Relaxed structures: P6/mmm NdGa2(10-11) on Fm-3m Cu(110)

3 cells of NdGa2(10-11) on 8 of Cu(110), with [11-2-3] along [1-1-1]; the film is strained by +3.3% and −2.6% in the plane and +0.1% along its normal. The learned potential PET-MAD placed the film on the substrate, for up to three pairs of terminations. DFT then relaxed up to 6 Å on each side of the interface, with the rest of the substrate held and the rest of the film rigid, and the same atoms of each slab alone.

The interface (80 Cu, 30 Ga and 15 Nd atoms), relaxed in r2SCAN+rVV10:
125
Lattice="5.0479 3.5694 0 -5.0479 10.7081 0 0 0 38.4" pbc="T T F"
Cu 1.266 1.783 6.731
Cu -1.258 5.352 6.731
Cu 1.266 5.352 6.731
Cu 3.789 5.352 6.731
Cu -3.782 8.922 6.731
Cu -1.258 8.921 6.731
Cu 1.266 8.921 6.731
Cu -1.258 12.491 6.731
Cu 0.004 3.568 7.867
Cu 2.528 3.568 7.867
Cu -2.52 7.137 7.867
Cu 0.004 7.137 7.867
Cu 2.528 7.137 7.867
Cu -5.044 10.706 7.867
Cu -2.52 10.706 7.867
Cu 0.004 10.706 7.867
Cu 1.267 1.785 9.164
Cu -1.257 5.354 9.164
Cu 1.267 5.354 9.164
Cu 3.791 5.354 9.164
Cu -3.781 8.924 9.164
Cu -1.257 8.924 9.164
Cu 1.267 8.924 9.164
Cu -1.257 12.493 9.164
Cu 0.001 0 10.399
Cu 0.001 3.569 10.399
Cu 2.525 3.569 10.399
Cu -2.523 7.139 10.399
Cu 0.001 7.139 10.399
Cu 2.525 7.139 10.399
Cu -2.523 10.708 10.399
Cu 0.001 10.708 10.399
Cu 1.262 1.785 11.637
Cu -1.262 5.354 11.637
Cu 1.262 5.354 11.637
Cu 3.786 5.354 11.637
Cu -3.786 8.924 11.637
Cu -1.262 8.924 11.637
Cu 1.262 8.924 11.637
Cu -1.262 12.493 11.637
Cu 0.008 3.559 12.882
Cu 2.519 3.556 12.942
Cu 5.037 3.564 12.911
Cu -2.521 7.148 12.893
Cu 2.537 7.144 12.889
Cu 0.017 7.153 12.896
Cu -2.532 10.706 12.913
Cu -0.011 10.707 12.902
Cu -1.235 5.399 14.131
Cu -3.807 8.911 14.144
Cu 1.276 8.95 14.145
Cu 1.268 1.76 14.213
Cu 3.781 5.333 14.175
Cu 1.287 5.368 14.16
Cu -1.263 8.911 14.157
Cu -1.286 12.468 14.191
Cu 0.031 3.588 15.31
Cu -2.535 7.171 15.399
Cu 0.054 7.185 15.411
Cu 2.583 7.195 15.351
Cu -2.564 10.64 15.441
Cu -0.034 10.664 15.414
Cu -0.025 14.247 15.402
Cu 2.529 3.539 15.535
Cu -1.238 5.495 16.62
Cu -3.905 8.826 16.638
Cu 3.859 5.396 16.689
Cu 1.394 5.481 16.656
Cu -1.215 8.897 16.708
Cu 1.312 8.924 16.7
Cu -1.354 12.354 16.773
Cu 1.257 1.745 16.856
Cu 0.106 3.792 17.633
Cu 4.896 3.471 17.802
Cu 2.745 7.275 17.807
Cu -2.511 7.23 17.911
Cu -2.697 10.463 17.918
Cu 0.077 7.056 18.017
Cu 0.046 10.605 17.993
Cu 2.511 3.606 18.094
Ga 1.883 5.745 19.359
Ga -1.12 8.759 19.415
Ga -4.329 10.854 19.942
Ga -3.551 8.497 19.957
Nd 1.823 8.987 20.053
Nd -1.51 11.788 20.113
Nd 0.026 3.089 20.191
Ga 3.297 4.08 20.492
Ga -0.136 6.583 20.539
Ga -1.077 5.168 22.322
Ga 0.707 11.155 22.305
Ga 2.349 2.833 22.426
Nd -1.309 8.406 22.743
Nd 2.055 5.997 22.779
Nd -4.684 10.753 22.876
Ga 0.142 3.304 23.296
Ga 1.799 9.233 23.273
Ga -1.496 11.611 23.283
Ga -0.775 1.991 25.122
Ga 0.907 7.94 25.122
Ga -2.458 10.32 25.122
Nd 2.348 2.84 25.594
Nd -1.017 5.22 25.594
Nd 0.665 11.168 25.594
Ga 2.107 6.067 26.067
Ga -1.258 8.447 26.067
Ga -4.624 10.826 26.067
Ga 1.212 4.803 28.002
Ga -2.153 7.183 28.002
Ga -0.47 13.132 28.002
Nd -0.699 2.092 28.385
Nd 0.984 8.041 28.385
Nd -2.381 10.42 28.385
Ga 2.426 2.95 29.015
Ga -0.939 5.33 29.015
Ga 0.744 11.279 29.015
Ga 1.433 1.535 30.867
Ga 3.116 7.484 30.867
Ga -0.249 9.864 30.867
Nd 1.187 4.758 31.326
Nd -2.179 7.137 31.326
Nd -0.496 13.086 31.326
Ga 4.167 5.401 31.585
Ga 0.802 7.78 31.585
Ga -2.563 10.16 31.585

The strained slab of P6/mmm NdGa2(10-11) alone (30 Ga and 15 Nd atoms), relaxed in r2SCAN+rVV10:
45
Lattice="5.0479 3.5694 0 -5.0479 10.7081 0 0 0 25.6" pbc="T T F"
Ga 2.298 6.285 6.9
Ga -1.067 8.665 6.9
Ga -4.432 11.044 6.9
Nd 0.204 3.334 7.246
Nd 1.887 9.283 7.246
Nd -1.478 11.663 7.246
Ga 3.347 4.196 7.653
Ga -0.019 6.574 7.652
Ga -3.384 8.954 7.651
Ga 2.365 2.822 9.496
Ga -1 5.202 9.496
Ga 0.683 11.152 9.496
Nd 2.12 6.039 10.059
Nd -1.245 8.418 10.059
Nd -4.61 10.798 10.06
Ga 0.228 3.373 10.498
Ga 1.911 9.322 10.497
Ga -1.454 11.702 10.498
Ga -0.706 2.054 12.326
Ga 0.976 8.003 12.326
Ga -2.389 10.382 12.326
Nd 2.417 2.903 12.799
Nd -0.948 5.282 12.799
Nd 0.734 11.231 12.799
Ga 2.176 6.13 13.272
Ga -1.189 8.51 13.272
Ga -4.554 10.889 13.272
Ga 1.282 4.866 15.206
Ga -2.084 7.246 15.206
Ga -0.401 13.195 15.206
Nd -0.63 2.155 15.589
Nd 1.053 8.104 15.589
Nd -2.312 10.483 15.589
Ga 2.495 3.013 16.22
Ga -0.87 5.393 16.22
Ga 0.813 11.342 16.22
Ga 1.502 1.598 18.072
Ga -1.863 3.977 18.072
Ga -0.18 9.926 18.072
Nd 1.256 4.821 18.53
Nd -2.109 7.2 18.53
Nd -0.427 13.149 18.53
Ga -0.812 1.894 18.789
Ga 0.871 7.843 18.789
Ga -2.494 10.223 18.789
